Relaxed structures: Ibam SiS2(100) on P-6c2 BaTiSi3O9(11-20)

2 cells of SiS2(100) on 1 of BaTiSi3O9(11-20), with [010] along [0001]; the film is strained by +3.9% and +3.1% in the plane and −2.8% along its normal. The learned potential PET-MAD placed the film on the substrate, for up to three pairs of terminations. DFT then relaxed up to 6 Å on each side of the interface, with the rest of the substrate held and the rest of the film rigid, and the same atoms of each slab alone.

The interface (12 Ba, 108 O, 56 S, 64 Si and 12 Ti atoms), relaxed in r2SCAN+rVV10:
252
Lattice="9.7843 0 0 0 11.4841 0 0 0 56" pbc="T T F"
O 2.422 4.176 6.919
O 1.095 7.504 8.197
O 3.822 7.515 8.238
Si 2.444 3.462 8.262
O 2.449 9.838 8.395
Si 2.45 8.188 8.644
O 1.124 0.596 9.093
O 3.761 0.61 9.085
O 1.112 3.247 9.145
O 3.787 3.261 9.134
Si 2.448 11.137 9.316
O 7.342 6.983 9.496
Ba 4.93 5.975 9.685
Ba 9.761 5.986 9.658
Ti 4.693 1.869 10.048
Ti 0.193 1.863 10.052
O 2.426 8.068 10.352
O 7.338 9.552 10.392
O 6.046 3.13 10.515
O 8.644 3.151 10.522
Si 7.324 11.105 10.461
O 5.966 0.372 10.617
O 8.683 0.385 10.582
Si 7.342 7.903 10.777
O 2.451 10.68 10.912
Si 7.341 3.361 11.464
Si 2.443 9.143 11.538
O 1.105 1.814 11.61
O 3.771 1.827 11.599
O 5.992 7.66 11.633
O 8.696 7.672 11.629
O 2.432 4.14 11.756
Si 2.437 2.583 12.122
O 7.334 4.859 12.147
O 1.103 6.288 12.342
O 3.797 6.273 12.339
O 1.124 9.082 12.479
O 3.766 9.068 12.474
O 7.343 2.32 12.748
Si 2.446 5.507 12.708
Ti 0.008 7.639 13.162
Ti 4.886 7.636 13.161
Ba 0.088 11.334 13.381
Ba 4.792 11.332 13.367
O 2.446 2.308 13.711
Si 7.338 5.485 13.683
O 5.996 9.075 13.955
O 8.68 9.075 13.955
O 5.996 6.299 14.063
O 8.68 6.299 14.063
O 2.446 4.946 14.255
Si 7.338 2.566 14.398
O 7.338 4.176 14.7
O 1.104 7.594 14.81
O 3.788 7.594 14.81
Si 7.338 9.171 14.835
O 5.996 1.851 14.921
O 8.68 1.851 14.921
Si 2.446 3.429 14.896
O 2.446 9.918 15.031
Si 2.446 8.308 15.333
O 7.338 10.688 15.476
O 1.104 0.557 15.668
O 3.788 0.557 15.668
O 1.104 3.333 15.776
O 3.788 3.333 15.776
Si 2.446 11.232 16.025
O 7.338 8.104 16.078
Ti 0 1.914 16.523
Ti 4.892 1.914 16.523
Ba 0 5.742 16.523
Ba 4.892 5.742 16.523
O 2.446 8.104 16.968
Si 7.338 11.232 17.021
O 5.996 3.333 17.27
O 8.68 3.333 17.27
O 5.996 0.557 17.378
O 8.68 0.557 17.378
O 2.446 10.688 17.57
Si 7.338 8.308 17.713
O 7.338 9.918 18.015
O 1.104 1.851 18.126
O 3.788 1.851 18.126
Si 7.338 3.429 18.15
O 5.996 7.594 18.236
O 8.68 7.594 18.236
Si 2.446 9.171 18.211
O 2.446 4.176 18.346
Si 2.446 2.566 18.648
O 7.338 4.946 18.791
O 1.104 6.299 18.983
O 3.788 6.299 18.983
O 1.104 9.075 19.091
O 3.788 9.075 19.091
Si 2.446 5.49 19.34
O 7.338 2.362 19.394
Ba 0 0 19.838
Ba 4.892 0 19.838
Ti 0 7.656 19.838
Ti 4.892 7.656 19.838
O 2.446 2.362 20.283
Si 7.338 5.49 20.336
O 5.996 9.075 20.585
O 8.68 9.075 20.585
O 5.996 6.299 20.694
O 8.68 6.299 20.694
O 2.446 4.946 20.885
Si 7.338 2.566 21.028
O 7.338 4.176 21.33
O 1.104 7.594 21.441
O 3.788 7.594 21.441
Si 2.446 3.429 21.526
Si 7.338 9.171 21.465
O 5.996 1.851 21.551
O 8.68 1.851 21.551
O 2.446 9.918 21.662
Si 2.446 8.308 21.963
O 7.338 10.688 22.106
O 1.104 0.557 22.298
O 3.788 0.557 22.298
O 1.104 3.333 22.406
O 3.788 3.333 22.406
O 7.306 8.07 22.666
Si 2.447 11.221 22.679
Ba 0.013 5.67 23.107
Ba 4.811 5.691 23.1
Ti 4.893 1.945 23.163
Ti 9.783 1.924 23.158
O 2.483 8.102 23.62
Si 7.317 11.25 23.652
O 8.656 3.318 23.805
O 6.01 3.348 23.892
O 5.976 0.58 24.015
O 8.675 0.553 24
O 2.452 10.65 24.222
O 2.394 4.603 24.325
Si 7.327 8.326 24.265
O 7.29 9.903 24.615
O 8.724 7.672 24.744
O 1.108 2.113 24.799
O 3.729 2.144 24.775
Si 7.369 3.436 24.773
O 6.027 7.553 24.824
Si 2.519 9.145 24.916
Si 2.41 3.034 25.05
O 7.476 4.978 25.34
Si 2.349 5.341 25.844
O 3.868 9.035 25.806
O 3.588 6.343 25.946
O 1.219 8.944 25.858
O 7.407 2.365 25.985
O 0.972 6.158 25.975
Ti 9.637 7.657 26.337
Ti 5.017 7.531 26.375
O 2.41 3.829 26.531
Ba 9.511 0.299 26.567
Ba 4.991 0.504 26.601
Si 7.344 5.462 26.925
O 5.851 6.054 27.075
O 8.45 6.585 27.249
O 8.811 9.087 27.331
O 6.015 8.617 27.559
O 7.12 11.01 27.595
Si 7.375 2.588 27.703
Si 7.33 9.486 27.834
O 7.607 4.212 27.868
O 5.886 2.202 28.096
O 8.661 1.814 28.217
S 5.67 6.12 30.236
S 7.772 9.161 30.2
S 5.567 0.55 30.346
S 8.088 3.347 30.642
Si 6.67 7.6 31.358
Si 6.753 1.939 31.503
Si 6.78 4.765 31.516
Si 6.619 10.593 31.45
S 5.548 9.044 32.484
S 7.82 0.417 32.626
S 5.519 3.365 32.557
S 7.857 6.317 32.581
S 3.028 0.287 33.104
S 0.832 3.153 33.079
S 3.023 6.036 33.088
S 0.794 8.91 33.07
Si 1.923 4.587 34.239
Si 1.889 7.461 34.227
Si 1.901 10.338 34.239
Si 1.915 1.725 34.252
S 0.771 0.287 35.375
S 3.026 3.157 35.412
S 0.764 6.017 35.356
S 3.005 8.89 35.384
S 5.646 0.003 35.798
S 7.909 2.873 35.8
S 5.646 5.745 35.798
S 7.909 8.615 35.8
Si 6.776 1.438 36.932
Si 6.776 4.308 36.931
Si 6.776 7.18 36.932
Si 6.776 10.05 36.931
S 7.905 0.002 38.066
S 5.645 2.874 38.063
S 7.905 5.744 38.066
S 5.645 8.616 38.063
S 3.017 0.002 38.512
S 0.754 2.874 38.511
S 3.017 5.744 38.512
S 0.754 8.616 38.511
Si 1.884 1.437 39.643
Si 1.884 4.309 39.644
Si 1.884 7.179 39.643
Si 1.884 10.051 39.644
S 0.753 0.003 40.775
S 3.013 2.873 40.778
S 0.753 5.745 40.775
S 3.013 8.615 40.778
S 5.646 0.003 41.223
S 7.909 2.873 41.224
S 5.646 5.745 41.223
S 7.909 8.615 41.224
Si 6.776 1.438 42.356
Si 6.776 4.308 42.356
Si 6.776 7.18 42.356
Si 6.776 10.05 42.356
S 7.905 0.002 43.49
S 5.645 2.874 43.488
S 7.905 5.744 43.49
S 5.645 8.616 43.488
S 3.005 0.077 43.959
S 0.762 2.948 43.968
S 3.005 5.819 43.959
S 0.762 8.69 43.968
Si 1.889 1.512 45.104
Si 1.886 4.384 45.105
Si 1.889 7.254 45.104
Si 1.886 10.126 45.105
S 0.781 0.079 46.261
S 3.002 2.949 46.251
S 0.781 5.821 46.261
S 3.002 8.691 46.251
S 5.622 0.039 46.78
S 7.904 2.913 46.762
S 5.622 5.782 46.78
S 7.904 8.655 46.762
Si 6.769 1.476 47.895
Si 6.771 4.346 47.897
Si 6.769 7.218 47.895
Si 6.771 10.088 47.897
S 7.898 0.041 49.029
S 5.66 2.911 49.047
S 7.898 5.783 49.029
S 5.66 8.653 49.047

The strained slab of Ibam SiS2(100) alone (56 S and 28 Si atoms), relaxed in r2SCAN+rVV10:
84
Lattice="9.7843 0 0 0 11.4841 0 0 0 32" pbc="T T F"
S 5.673 0.478 6.597
S 7.91 3.348 6.619
S 5.673 6.219 6.598
S 7.908 9.091 6.619
Si 6.783 1.91 7.75
Si 6.78 4.782 7.752
Si 6.783 7.652 7.751
Si 6.778 10.524 7.752
S 7.908 0.476 8.89
S 5.635 3.345 8.869
S 7.907 6.218 8.89
S 5.635 9.087 8.871
S 3.013 0.299 9.41
S 0.787 3.17 9.401
S 3.013 6.042 9.409
S 0.786 8.912 9.4
Si 1.888 1.729 10.553
Si 1.903 4.599 10.553
Si 1.888 7.471 10.553
Si 1.903 10.341 10.553
S 0.769 0.288 11.688
S 3.013 3.16 11.699
S 0.769 6.03 11.688
S 3.013 8.902 11.699
S 7.921 2.746 12.156
S 5.659 5.618 12.154
S 7.921 8.488 12.156
S 5.659 11.36 12.154
Si 6.789 1.311 13.288
Si 6.789 4.181 13.287
Si 6.789 7.053 13.288
Si 6.789 9.923 13.287
S 5.658 2.747 14.419
S 7.917 5.618 14.421
S 5.658 8.489 14.419
S 7.917 11.36 14.421
S 0.767 2.747 14.867
S 3.029 5.617 14.868
S 0.767 8.489 14.867
S 3.029 11.359 14.868
Si 1.897 1.31 15.999
Si 1.897 4.182 16
Si 1.897 7.052 15.999
Si 1.897 9.924 16
S 3.025 2.747 17.134
S 0.766 5.618 17.131
S 3.025 8.489 17.134
S 0.766 11.36 17.131
S 7.921 2.746 17.58
S 5.659 5.618 17.579
S 7.921 8.488 17.58
S 5.659 11.36 17.579
Si 6.789 1.311 18.712
Si 6.789 4.181 18.712
Si 6.789 7.053 18.712
Si 6.789 9.923 18.712
S 5.658 2.747 19.844
S 7.917 5.618 19.846
S 5.658 8.489 19.844
S 7.917 11.36 19.846
S 0.774 2.821 20.323
S 3.018 5.692 20.315
S 0.774 8.563 20.323
S 3.018 11.435 20.315
Si 1.902 1.385 21.46
Si 1.898 4.258 21.461
Si 1.902 7.127 21.46
Si 1.898 10 21.461
S 3.014 2.822 22.607
S 0.794 5.694 22.617
S 3.014 8.564 22.607
S 0.794 11.436 22.617
S 7.916 2.786 23.118
S 5.634 5.655 23.136
S 7.916 8.528 23.118
S 5.634 11.397 23.136
Si 6.782 1.349 24.251
Si 6.783 4.219 24.253
Si 6.782 7.091 24.251
Si 6.783 9.961 24.253
S 5.673 2.784 25.403
S 7.91 5.656 25.385
S 5.673 8.526 25.403
S 7.91 11.398 25.385
